Relaxed structures: AgZnGaSe3

In AgZnGaSe3, every Ga atom was replaced by Al or Sc. Each began in the structure of AgZnGaSe3, and the atoms and the lattice relaxed within its symmetry.

AgZnGaSe3 (Cm), relaxed in OFR2 (VASP):
{"group": "Cm", "cell": {"a": 13.457, "b": 3.982, "c": 5.875, "beta": 115.71}, "sites": [["Ag", "2a", 0.0009, 0, 0.005], ["Ga", "2a", 0.1641, 0.5, 0.6737], ["Se", "2a", 0.1752, 0, 0.4372], ["Se", "2a", 0.3229, 0.5, 0.0771], ["Se", "2a", 0.4977, 0, 0.715], ["Zn", "2a", 0.3327, 0, 0.3242]]}

AgZnGaSe3 (Cm), relaxed in r2SCAN+D3(BJ) (our DFT code):
{"group": "Cm", "cell": {"a": 13.488, "b": 3.981, "c": 5.897, "beta": 115.76}, "sites": [["Ag", "2a", 0.0008, 0, 0.0061], ["Ga", "2a", 0.1641, 0.5, 0.6734], ["Se", "2a", 0.1761, 0, 0.4394], ["Se", "2a", 0.3217, 0.5, 0.0766], ["Se", "2a", 0.4979, 0, 0.7126], ["Zn", "2a", 0.3327, 0, 0.3242]]}

AgZnGaSe3 (Cm), relaxed in LDA (CP2K):
{"group": "Cm", "cell": {"a": 13.352, "b": 3.974, "c": 5.807, "beta": 115.65}, "sites": [["Ag", "2a", 0.0004, 0, 0.0018], ["Ga", "2a", 0.1645, 0.5, 0.6739], ["Se", "2a", 0.174, 0, 0.4332], ["Se", "2a", 0.3248, 0.5, 0.0799], ["Se", "2a", 0.4973, 0, 0.7186], ["Zn", "2a", 0.3325, 0, 0.325]]}

AgZnAlSe3 (Cm), relaxed in PBEsol (our DFT code):
{"group": "Cm", "cell": {"a": 13.441, "b": 3.988, "c": 5.848, "beta": 115.76}, "sites": [["Ag", "2a", 0.0005, 0, 0.0033], ["Al", "2a", 0.164, 0.5, 0.6727], ["Se", "2a", 0.1749, 0, 0.4388], ["Se", "2a", 0.3227, 0.5, 0.0762], ["Se", "2a", 0.4985, 0, 0.7167], ["Zn", "2a", 0.3329, 0, 0.3247]]}

AgZnAlSe3 (Cm), relaxed in r2SCAN (our DFT code):
{"group": "Cm", "cell": {"a": 13.551, "b": 3.995, "c": 5.917, "beta": 115.87}, "sites": [["Ag", "2a", 0.0001, 0, 0.0051], ["Al", "2a", 0.1642, 0.5, 0.6724], ["Se", "2a", 0.1767, 0, 0.4447], ["Se", "2a", 0.3198, 0.5, 0.0743], ["Se", "2a", 0.4995, 0, 0.711], ["Zn", "2a", 0.3331, 0, 0.3248]]}

AgZnAlSe3 (Cm), relaxed in r2SCAN+D3(BJ) (our DFT code):
{"group": "Cm", "cell": {"a": 13.476, "b": 3.97, "c": 5.885, "beta": 115.84}, "sites": [["Ag", "2a", 0.0003, 0, 0.0063], ["Al", "2a", 0.1641, 0.5, 0.6719], ["Se", "2a", 0.1767, 0, 0.4439], ["Se", "2a", 0.3199, 0.5, 0.0741], ["Se", "2a", 0.4993, 0, 0.7114], ["Zn", "2a", 0.3331, 0, 0.3247]]}

AgZnAlSe3 (Cm), relaxed in LDA (CP2K):
{"group": "Cm", "cell": {"a": 13.331, "b": 3.961, "c": 5.796, "beta": 115.74}, "sites": [["Ag", "2a", 0.0003, 0, 0.0026], ["Al", "2a", 0.1642, 0.5, 0.6727], ["Se", "2a", 0.1747, 0, 0.4383], ["Se", "2a", 0.3229, 0.5, 0.0766], ["Se", "2a", 0.4986, 0, 0.7172], ["Zn", "2a", 0.3327, 0, 0.3248]]}

AgZnScSe3 (Cm), relaxed in PBEsol (our DFT code):
{"group": "Cm", "cell": {"a": 13.672, "b": 4.139, "c": 5.925, "beta": 115.67}, "sites": [["Ag", "2a", 0.4944, 0.5, 0.9969], ["Sc", "2a", 0.1658, 0.5, 0.6646], ["Se", "2a", 0.1732, 0, 0.9314], ["Se", "2a", 0.3287, 0.5, 0.5579], ["Se", "2a", 0.4951, 0, 0.2635], ["Zn", "2a", 0.3361, 0, 0.3401]]}

AgZnScSe3 (Cm), relaxed in r2SCAN (our DFT code):
{"group": "Cm", "cell": {"a": 13.817, "b": 4.17, "c": 5.997, "beta": 115.6}, "sites": [["Ag", "2a", 0.4935, 0.5, 0.9946], ["Sc", "2a", 0.166, 0.5, 0.665], ["Se", "2a", 0.1751, 0, 0.9308], ["Se", "2a", 0.3268, 0.5, 0.5543], ["Se", "2a", 0.4956, 0, 0.2696], ["Zn", "2a", 0.3363, 0, 0.3401]]}

AgZnScSe3 (Cm), relaxed in OFR2 (VASP):
{"group": "Cm", "cell": {"a": 13.69, "b": 4.139, "c": 5.946, "beta": 115.62}, "sites": [["Ag", "2a", 0.4935, 0.5, 0.9941], ["Sc", "2a", 0.1657, 0.5, 0.6655], ["Se", "2a", 0.1743, 0, 0.9324], ["Se", "2a", 0.3275, 0.5, 0.5557], ["Se", "2a", 0.4955, 0, 0.2656], ["Zn", "2a", 0.3369, 0, 0.3413]]}

AgZnScSe3 (Cm), relaxed in r2SCAN+D3(BJ) (our DFT code):
{"group": "Cm", "cell": {"a": 13.731, "b": 4.143, "c": 5.967, "beta": 115.59}, "sites": [["Ag", "2a", 0.4934, 0.5, 0.9935], ["Sc", "2a", 0.1659, 0.5, 0.6654], ["Se", "2a", 0.175, 0, 0.9321], ["Se", "2a", 0.327, 0.5, 0.5544], ["Se", "2a", 0.4956, 0, 0.2685], ["Zn", "2a", 0.3364, 0, 0.3405]]}

AgZnScSe3 (Cm), relaxed in LDA (CP2K):
{"group": "Cm", "cell": {"a": 13.55, "b": 4.103, "c": 5.872, "beta": 115.63}, "sites": [["Ag", "2a", 0.4947, 0.5, 0.997], ["Sc", "2a", 0.1657, 0.5, 0.6647], ["Se", "2a", 0.1732, 0, 0.9312], ["Se", "2a", 0.3288, 0.5, 0.5585], ["Se", "2a", 0.4951, 0, 0.2632], ["Zn", "2a", 0.3358, 0, 0.34]]}

AgZnScSe3 (Cm), held on the lattice of AgZnGaSe3, relaxed in HSE06 (our DFT code):
{"group": "Cm", "cell": {"a": 13.622, "b": 4.028, "c": 5.952, "beta": 115.83}, "sites": [["Ag", "2a", 0.4945, 0.5, 0.9992], ["Sc", "2a", 0.1652, 0.5, 0.6673], ["Se", "2a", 0.175, 0, 0.4151], ["Se", "2a", 0.3266, 0.5, 0.0955], ["Se", "2a", 0.4951, 0, 0.7226], ["Zn", "2a", 0.3371, 0, 0.3326]]}

AgZnScSe3 (Cm), held on the lattice of AgZnGaSe3, relaxed in PBEsol (our DFT code):
{"group": "Cm", "cell": {"a": 13.453, "b": 3.999, "c": 5.856, "beta": 115.67}, "sites": [["Ag", "2a", 0.495, 0.5, 0.9989], ["Sc", "2a", 0.165, 0.5, 0.6668], ["Se", "2a", 0.1739, 0, 0.4103], ["Se", "2a", 0.3285, 0.5, 0.0973], ["Se", "2a", 0.4941, 0, 0.7267], ["Zn", "2a", 0.337, 0, 0.3323]]}

AgZnScSe3 (Cm), held on the lattice of AgZnGaSe3, relaxed in r2SCAN (our DFT code):
{"group": "Cm", "cell": {"a": 13.564, "b": 4.008, "c": 5.928, "beta": 115.79}, "sites": [["Ag", "2a", 0.4942, 0.5, 0], ["Sc", "2a", 0.1654, 0.5, 0.667], ["Se", "2a", 0.1751, 0, 0.4127], ["Se", "2a", 0.3269, 0.5, 0.0971], ["Se", "2a", 0.4946, 0, 0.7225], ["Zn", "2a", 0.3372, 0, 0.333]]}

AgZnScSe3 (Cm), held on the lattice of AgZnGaSe3, relaxed in r2SCAN+D3(BJ) (our DFT code):
{"group": "Cm", "cell": {"a": 13.486, "b": 3.981, "c": 5.897, "beta": 115.76}, "sites": [["Ag", "2a", 0.4943, 0.5, 0.0013], ["Sc", "2a", 0.1652, 0.5, 0.6664], ["Se", "2a", 0.1752, 0, 0.4115], ["Se", "2a", 0.3267, 0.5, 0.0968], ["Se", "2a", 0.4944, 0, 0.7233], ["Zn", "2a", 0.3375, 0, 0.333]]}

AgZnScSe3 (Cm), held on the lattice of AgZnGaSe3, relaxed in LDA (CP2K):
{"group": "Cm", "cell": {"a": 13.353, "b": 3.974, "c": 5.807, "beta": 115.65}, "sites": [["Ag", "2a", 0.4953, 0.5, 0.9985], ["Sc", "2a", 0.1651, 0.5, 0.667], ["Se", "2a", 0.1738, 0, 0.4113], ["Se", "2a", 0.3285, 0.5, 0.0971], ["Se", "2a", 0.4942, 0, 0.7266], ["Zn", "2a", 0.3365, 0, 0.3319]]}
